Relaxed crystal structures

ZrNi4Ag (F-43m), relaxed in r2SCAN:
{"group": "F-43m", "cell": {"a": 6.781}, "sites": [["Zr", "4a", 0, 0, 0], ["Ni", "16e", 0.6243, 0.6243, 0.6243], ["Ag", "4c", 0.25, 0.25, 0.25]]}

CsAg (Pm-3m), relaxed in r2SCAN:
{"group": "Pm-3m", "cell": {"a": 4.435}, "sites": [["Cs", "1a", 0, 0, 0], ["Ag", "1b", 0.5, 0.5, 0.5]]}

CsAgI2 (I4/mcm), relaxed in r2SCAN:
{"group": "I4/mcm", "cell": {"a": 8.937, "c": 8.112}, "sites": [["Cs", "4a", 0, 0, 0.25], ["Ag", "4b", 0, 0.5, 0.25], ["I", "8h", 0.1647, 0.6647, 0]]}

AgAlI4 (I-4), relaxed in r2SCAN:
{"group": "I-4", "cell": {"a": 6.506, "c": 11.709}, "sites": [["Ag", "2a", 0, 0, 0], ["Al", "2c", 0, 0.5, 0.25], ["I", "8g", 0.2436, 0.2823, 0.1283]]}

AgBI4 (I-4), relaxed in r2SCAN:
{"group": "I-4", "cell": {"a": 6.466, "c": 10.623}, "sites": [["Ag", "2a", 0, 0, 0], ["B", "2c", 0, 0.5, 0.25], ["I", "8g", 0.2215, 0.3146, 0.131]]}

Cs4AgAu3 (Im-3m), relaxed in r2SCAN:
{"group": "Im-3m", "cell": {"a": 8.616}, "sites": [["Cs", "8c", 0.25, 0.25, 0.25], ["Ag", "2a", 0, 0, 0], ["Au", "6b", 0, 0.5, 0.5]]}
